Relaxed structures from a DFT study of interstitial H near the interface of nitrided SiO2 on the polar faces of 4H-SiC

They can include metastable forms and reference structures, such as a clean host or a free molecule. Learned potentials proposed many of the starting structures, and made any amorphous part.

A periodic cell (C166H7N26O124Si244, charge -1), relaxed in HSE06:
567
Lattice="10.6704 11.089 0 -11.524 11.089 0 -0.4669 -0.38 26.8402" pbc="T T T"
C -3.53 11.79 0.563
C 7.563 11.79 0.566
C 3.293 7.292 0.706
C 0.206 7.944 0.696
C -9.488 13.15 0.731
C 1.608 13.151 0.732
C 2.862 18.374 0.69
C -0.221 19.027 0.677
C -0.963 2.938 0.821
C -4.762 6.515 0.76
C -1.391 14.029 0.826
C -5.184 17.605 0.76
C 1.219 5.059 0.885
N -2.72 8.786 0.912
N 8.374 8.785 0.912
N -5.687 9.565 0.894
N 5.407 9.567 0.897
N -0.549 10.97 0.926
N 10.547 10.968 0.92
C 0.79 16.145 0.889
N -1.847 5.821 1.029
N -8.643 10.248 0.962
N 2.453 10.25 0.969
N -6.512 12.466 0.95
N 4.582 12.466 0.956
N -4.424 14.697 0.999
N 6.671 14.696 0.998
N -7.325 15.374 0.998
N 3.77 15.371 1.001
N -2.276 16.909 1.034
Si -6.072 7.851 1.298
Si 5.03 7.854 1.306
Si -1.048 9.288 1.32
Si -3.99 10.008 1.278
Si 7.105 10.007 1.28
Si -1.79 12.224 1.334
Si 9.306 12.221 1.329
Si 1.567 19.634 1.336
Si -1.475 20.372 1.31
Si 0.77 3.332 1.444
Si 2.95 5.518 1.445
Si -3.051 7.074 1.418
Si 1.994 8.55 1.35
Si -6.954 10.758 1.385
Si 4.141 10.759 1.392
Si -9.943 11.412 1.377
Si 1.154 11.415 1.384
Si -4.837 12.991 1.374
Si 6.257 12.991 1.377
Si -7.759 13.678 1.385
Si 3.335 13.678 1.391
Si 2.52 16.604 1.446
Si -3.476 18.163 1.424
Si -2.319 4.134 1.454
Si -0.159 6.249 1.485
Si 0.342 14.42 1.451
Si -2.745 15.224 1.46
Si -5.677 15.868 1.456
Si 5.417 15.866 1.459
Si -0.587 17.336 1.482
C -6.105 7.771 3.211
C 4.996 7.774 3.217
C 1.993 8.498 3.245
C -0.969 9.24 3.229
C -3.965 10.031 3.202
C 7.13 10.029 3.204
C -1.837 12.224 3.235
C 9.258 12.222 3.229
C 1.566 19.582 3.235
C -1.396 20.324 3.221
C 0.749 3.334 3.307
C -2.265 4.087 3.317
C 2.885 5.566 3.31
C -0.119 6.288 3.333
C -3.119 7.056 3.29
C -6.953 10.734 3.266
C 4.143 10.734 3.274
C -9.944 11.468 3.262
C 1.154 11.47 3.271
C -4.809 12.946 3.261
C 6.284 12.946 3.264
C -7.808 13.682 3.275
C 3.286 13.68 3.284
C 0.322 14.422 3.317
C -2.689 15.177 3.324
C -5.664 15.92 3.32
C 5.429 15.917 3.323
C 2.456 16.652 3.313
C -0.545 17.376 3.334
C -3.544 18.145 3.298
Si 0.301 1.605 3.896
Si 2.456 3.831 3.925
Si -0.549 4.561 3.935
Si -3.541 5.329 3.936
Si 4.587 6.064 3.921
Si 1.592 6.788 3.921
Si -1.408 7.539 3.917
Si -4.399 8.298 3.87
Si 6.701 8.298 3.877
Si -7.388 9.005 3.872
Si 3.711 9.006 3.881
Si 0.724 9.742 3.892
Si -2.257 10.49 3.865
Si 8.84 10.485 3.858
Si -5.245 11.231 3.892
Si 5.851 11.23 3.897
Si -8.236 11.96 3.902
Si 2.861 11.96 3.915
Si -0.125 12.695 3.909
Si -3.113 13.443 3.911
Si 7.981 13.441 3.906
Si -6.094 14.18 3.912
Si 4.999 14.178 3.92
Si 2.027 14.919 3.937
Si -0.973 15.65 3.945
Si -3.963 16.417 3.943
Si 4.154 17.152 3.924
Si 1.164 17.875 3.923
Si -1.831 18.625 3.922
Si 0.297 20.826 3.88
C 0.299 1.609 5.782
C 2.448 3.837 5.803
C -0.549 4.57 5.809
C -3.542 5.325 5.812
C 4.584 6.064 5.804
C 1.588 6.793 5.806
C -1.41 7.539 5.799
C -4.402 8.284 5.773
C 6.698 8.283 5.782
C -7.386 9.006 5.775
C 3.713 9.005 5.785
C 0.729 9.742 5.788
C -2.258 10.486 5.769
C 8.837 10.48 5.76
C -5.246 11.231 5.788
C 5.85 11.227 5.794
C -8.234 11.965 5.791
C 2.864 11.964 5.806
C -0.125 12.699 5.8
C -3.108 13.442 5.801
C 7.983 13.44 5.795
C -6.09 14.185 5.796
C 5.001 14.182 5.808
C 2.019 14.923 5.819
C -0.971 15.657 5.824
C -3.961 16.412 5.822
C 4.148 17.151 5.809
C 1.161 17.88 5.811
C -1.831 18.623 5.808
C 0.301 20.826 5.774
Si 0.736 3.336 6.412
Si -2.265 4.085 6.412
Si 2.878 5.565 6.419
Si -0.128 6.305 6.413
Si -3.119 7.051 6.422
Si -6.103 7.785 6.419
Si 4.998 7.785 6.426
Si 2.009 8.514 6.429
Si -0.979 9.26 6.418
Si -3.968 10 6.408
Si 7.131 9.999 6.414
Si -6.954 10.732 6.411
Si 4.144 10.731 6.425
Si -9.943 11.461 6.397
Si 1.157 11.465 6.422
Si -1.831 12.206 6.417
Si 9.263 12.199 6.399
Si 6.278 12.949 6.43
Si -4.815 12.953 6.424
Si -7.795 13.691 6.413
Si 3.296 13.688 6.436
Si 0.31 14.424 6.438
Si -2.683 15.171 6.432
Si -5.667 15.913 6.433
Si 5.423 15.913 6.432
Si 2.443 16.651 6.439
Si -0.548 17.389 6.435
Si -3.541 18.139 6.431
Si 1.582 19.605 6.423
Si -1.404 20.348 6.415
C -1.409 1.106 8.274
C 0.736 3.34 8.289
C -2.271 4.091 8.281
C -5.251 4.823 8.315
C 2.88 5.564 8.293
C -0.133 6.311 8.286
C -3.117 7.046 8.311
C -6.104 7.78 8.303
C 4.996 7.78 8.313
C -9.089 8.518 8.312
C 2.007 8.511 8.32
C -0.977 9.261 8.306
C -3.97 9.996 8.295
C 7.129 9.997 8.304
C -6.955 10.734 8.302
C 4.143 10.731 8.318
C -9.941 11.46 8.271
C 1.162 11.464 8.306
C -1.83 12.205 8.3
C -4.815 12.96 8.308
C 6.275 12.953 8.317
C -7.79 13.697 8.286
C 3.295 13.692 8.317
C 0.31 14.424 8.319
C -2.684 15.175 8.306
C -5.67 15.911 8.318
C 2.441 16.647 8.321
C -0.549 17.391 8.315
C -3.538 18.136 8.319
C -1.403 20.353 8.303
Si -1.005 2.839 8.865
Si -3.967 3.595 8.941
Si 1.165 5.098 8.887
Si -1.83 5.806 8.932
Si -4.827 6.549 8.944
Si -2.685 8.774 8.936
Si -5.678 9.498 8.937
Si -8.665 10.245 8.941
Si -11.639 10.987 8.934
Si -0.542 10.982 8.942
Si -3.542 11.72 8.929
Si 7.559 11.721 8.939
Si -6.523 12.462 8.933
Si -9.488 13.171 8.882
Si 1.595 13.184 8.945
Si -1.411 13.937 8.926
Si -7.376 15.418 8.947
Si -5.248 17.639 8.949
Si -0.131 19.116 8.95
Si -3.108 19.865 8.943
Si -7.81 7.285 8.951
Si 3.292 7.28 8.955
Si 0.293 8.022 8.95
Si 5.423 9.498 8.952
Si 2.435 10.234 8.956
Si 4.564 12.461 8.958
Si -4.381 14.687 8.953
Si 3.719 15.415 8.962
Si 0.731 16.16 8.95
Si -2.252 16.896 8.952
C -1.013 2.838 10.71
C 1.166 5.111 10.744
C -9.477 13.163 10.738
C -3.958 3.601 10.83
C -1.826 5.802 10.83
C -4.824 6.548 10.835
C -7.818 7.282 10.84
C -2.685 8.779 10.825
C -5.688 9.487 10.83
C 5.417 9.488 10.848
C -8.67 10.25 10.838
C -11.632 11 10.833
C -0.537 10.984 10.834
C -3.55 11.72 10.811
C 7.559 11.728 10.832
C -6.526 12.469 10.821
C 1.599 13.171 10.826
C -1.415 13.933 10.795
C -4.368 14.697 10.848
C -7.374 15.421 10.848
C 0.729 16.154 10.835
C -2.248 16.898 10.845
C -5.246 17.638 10.837
C -0.141 19.121 10.841
C -3.107 19.876 10.83
C 3.284 7.267 10.856
C 0.281 8.015 10.854
C 2.433 10.218 10.853
C 4.554 12.466 10.855
C 3.726 15.419 10.858
Si 0.732 3.337 11.136
Si -1.389 1.147 11.438
Si -2.231 4.065 11.437
Si -3.109 7.049 11.431
Si -3.987 9.999 11.438
Si -6.956 10.741 11.441
Si -1.838 12.214 11.42
Si -4.82 12.971 11.438
Si 6.27 12.968 11.446
Si 0.301 14.402 11.39
Si -3.531 18.145 11.438
Si -5.231 4.825 11.482
Si 2.846 5.54 11.484
Si -0.121 6.275 11.485
Si -6.117 7.758 11.484
Si 4.989 7.753 11.493
Si -9.107 8.521 11.458
Si 1.99 8.487 11.478
Si -0.981 9.275 11.468
Si 7.123 10.005 11.457
Si 4.14 10.729 11.465
Si -9.933 11.491 11.496
Si 1.172 11.457 11.497
Si -7.818 13.695 11.453
Si 3.269 13.712 11.514
Si -2.642 15.175 11.498
Si -5.658 15.916 11.478
Si 2.433 16.643 11.483
Si -0.545 17.39 11.498
Si -1.402 20.377 11.475
C 0.733 3.332 12.858
C 0.291 14.351 13.198
C -1.371 1.177 13.335
C -3.101 7.061 13.293
C -9.115 8.54 13.316
C -4.007 10 13.319
C 7.109 10.019 13.338
C -6.953 10.738 13.318
C -1.853 12.208 13.278
C -4.83 12.989 13.304
C 6.257 12.981 13.311
C -3.527 18.159 13.29
C -2.193 4.053 13.352
C -5.186 4.839 13.393
C 2.821 5.498 13.415
C -0.131 6.249 13.436
C -6.13 7.737 13.402
C 4.968 7.723 13.41
C 1.975 8.46 13.36
C -0.989 9.299 13.374
C 4.131 10.721 13.351
C 1.183 11.437 13.431
C -7.835 13.708 13.357
C 3.247 13.747 13.431
C -2.598 15.182 13.437
C -5.632 15.926 13.38
C 2.431 16.644 13.357
C -0.535 17.413 13.397
C -1.414 20.418 13.376
C -9.933 11.516 13.478
Si 0.359 1.843 13.882
Si -2.691 2.361 13.924
Si 2.211 3.735 13.871
Si -0.373 4.381 13.888
Si -3.432 5.336 13.917
Si -1.423 7.577 13.95
Si -7.412 9.017 13.904
Si 3.684 8.983 13.922
Si -2.324 10.525 13.921
Si -5.269 11.262 13.923
Si 5.826 11.256 13.941
Si -0.147 12.686 13.913
Si -3.102 13.458 13.929
Si -3.89 16.444 13.939
Si -6.544 5.982 14.04
Si 4.544 5.96 14.049
Si -4.408 8.265 13.954
Si 6.702 8.272 13.966
Si 0.728 9.707 14.043
Si 8.805 10.558 13.953
Si -8.191 11.985 13.984
Si 2.894 11.993 14.001
Si -6.103 14.223 13.982
Si 4.997 14.225 14.002
Si 1.19 17.892 14.018
Si -1.845 18.689 13.951
Si 1.567 6.72 14.074
Si -10.38 9.751 14.066
Si 1.814 14.996 14.059
Si -0.757 15.632 14.058
C 0.737 3.303 15.17
H -4.385 8.263 15.434
H 6.7 8.281 15.443
H -0.211 12.689 15.391
O -3.132 5.464 15.528
O 3.489 8.929 15.544
O -7.61 9.04 15.512
O -2.716 2.199 15.562
O -2.567 10.708 15.555
O 8.542 10.752 15.582
O -7.888 12.071 15.605
O 3.196 12.052 15.627
O -3.117 13.251 15.561
C 0.557 15.443 15.571
O -3.746 16.635 15.55
N -2.051 18.866 15.648
O 4.518 5.657 15.685
N -1.587 7.781 15.663
N -5.23 11.501 15.664
N 5.864 11.505 15.682
N -6.151 14.192 15.743
O 4.132 16.75 15.676
N 1.327 17.958 15.73
N 0.749 9.413 15.792
N 4.955 14.188 15.761
N 0.308 20.515 15.795
N 1.632 6.785 15.854
H 0.277 14.494 16.038
Si -3.608 11.821 16.173
Si 7.486 11.85 16.184
H 0.724 3.273 16.257
Si -8.947 8.449 16.253
Si 2.136 8.424 16.278
Si -6.472 12.551 16.27
Si 4.615 12.552 16.285
Si -2.105 6.328 16.427
Si -2.647 17.452 16.442
O -0.738 5.447 16.695
Si -0.605 8.782 16.682
Si -6.54 15.572 16.729
Si 4.587 15.583 16.73
O -1.398 16.488 16.724
Si -0.945 19.693 16.692
Si 0.276 16.934 16.854
Si 0.61 6.257 17.17
O -0.243 18.509 17.521
O -4.962 5.176 17.695
O -2.869 6.774 17.749
O 0.031 7.685 17.709
O -5.469 16.261 17.737
O -3.457 17.996 17.71
O 2.589 8.41 17.809
O -8.427 8.504 17.761
O -1.267 9.725 17.813
O -3.629 11.913 17.753
O 7.479 11.953 17.764
O -7.642 14.978 17.814
O -6.631 12.585 17.886
O 4.45 12.588 17.898
O 3.52 15.018 17.852
O -1.607 20.558 17.895
Si -4.215 6.339 18.519
O 0.726 16.542 18.478
Si -4.727 17.46 18.524
O 1.15 5.66 18.604
O -5.135 7.655 18.706
Si -7.566 13.631 18.727
Si 3.557 13.664 18.746
O 0.249 0.565 18.834
O 5.818 7.643 18.755
O -0.232 11.815 18.893
O -9.042 13.012 18.923
O 2.065 13.084 18.947
Si -1.109 10.485 19.225
Si -3.943 11.418 19.247
Si 7.208 11.408 19.248
Si -1.491 21.432 19.225
Si -8.643 8.801 19.306
Si 2.413 8.877 19.329
O -5.133 10.314 19.3
O 5.992 10.33 19.294
O 1.961 10.426 19.282
O -9.046 10.367 19.423
Si -9.829 11.773 19.559
Si 1.249 11.857 19.555
Si -5.601 8.81 19.741
O 8.551 10.674 19.701
Si 5.459 8.858 19.756
O -2.585 10.739 19.75
Si 0.245 17.357 19.818
O -3.65 5.786 19.922
O -4.104 16.897 19.898
O 0.97 18.838 19.929
Si 0.671 6.378 20.019
O -7.183 8.705 19.999
O 3.869 8.865 20.014
O -1.399 17.223 20.002
O -0.96 6.193 20.122
O 1.391 7.85 20.072
O 7.055 12.739 20.148
O -4.134 12.758 20.123
O -6.96 13.826 20.207
O 4.187 13.825 20.219
O -0.4 9.847 20.579
O -0.815 20.861 20.621
Si -2.292 5.482 20.743
Si -2.722 16.568 20.673
O -2.16 3.855 20.837
O -2.64 14.936 20.795
O -4.895 8.465 21.146
O 6.146 8.495 21.163
O -10.135 11.95 21.157
O 1.026 11.954 21.17
Si -3.156 2.666 21.324
Si -3.64 13.766 21.299
O 0.728 16.75 21.291
O 1.191 5.68 21.393
Si -6.43 13.669 21.72
Si 4.716 13.658 21.729
Si -10.89 10.675 21.845
Si 0.21 10.706 21.835
O -5.014 14.445 21.846
O 6.134 14.432 21.854
O -2.531 6.067 22.222
O -3.457 10.393 22.172
O 7.629 10.413 22.157
O -6.108 12.141 22.176
O 5.041 12.128 22.173
O -2.939 17.16 22.163
O -2.436 1.829 22.514
Si -4.472 9.194 22.502
Si 6.624 9.208 22.508
O -2.92 12.919 22.484
O -7.552 14.192 22.742
O -0.561 0.052 22.808
O -9.823 9.932 22.811
O 1.247 9.931 22.814
O -0.989 11.199 22.774
O 3.6 14.166 22.762
Si 0.861 16.853 22.888
Si 1.294 5.785 22.997
Si -2.554 11.429 23.002
Si 8.552 11.411 23.015
O -5.736 9.811 23.287
O 5.381 9.815 23.336
O -3.746 8.122 23.42
O 7.382 8.124 23.383
O 1.433 15.44 23.413
Si -3.762 17.659 23.437
O 1.901 17.982 23.415
O 1.844 4.376 23.53
Si -3.365 6.571 23.487
O 2.34 6.922 23.459
Si -6.227 11.316 23.56
Si 4.878 11.323 23.567
O -4.701 5.681 23.686
O -5.105 16.781 23.67
O -0.498 17.163 23.715
O -0.09 6.114 23.753
O -7.777 11.274 23.928
O 3.313 11.295 23.878
Si 3.19 3.661 24.026
Si 2.753 14.747 23.993
Si -9.059 10.346 24.179
Si 2.041 10.362 24.164
O -2.897 11.117 24.571
O 8.177 11.097 24.577
O -6.534 7.304 24.658
O 4.592 7.307 24.672
O 4.214 4.675 24.76
Si -5.822 5.856 24.825
Si 5.311 5.859 24.822
O -2.457 6.515 24.804
Si -8.134 7.49 24.766
Si 3 7.522 24.795
O -5.371 11.965 24.794
O 5.71 11.983 24.811
O 3.748 15.77 24.755
O -2.855 17.598 24.755
O -8.572 9.017 24.931
O 2.568 9.054 24.928
O 2.192 13.652 25.049
Si -0.968 6.045 25.109
O -10.002 11.224 25.147
O 1.104 11.231 25.143
O -8.877 13.634 25.067
Si -1.37 17.125 25.072
O -0.043 2.163 25.234
O -0.482 13.241 25.238
O -2.811 2.361 25.372
O -3.244 13.46 25.375
O -1.107 4.467 25.49
Si -3.912 11.959 25.526
Si 7.176 11.957 25.531
O -1.525 15.557 25.492
Si 1.437 1.657 25.693
Si 1.003 12.752 25.692
Si -1.352 2.909 25.845
Si -1.782 14.002 25.849
O 2.555 6.718 26.14
O -0.301 7.139 26.142
O 2.118 17.776 26.127
O -0.722 18.221 26.122
O -5.016 5.869 26.218
O -5.414 16.964 26.22
H 0.792 4.685 26.636
H 0.364 15.768 26.641
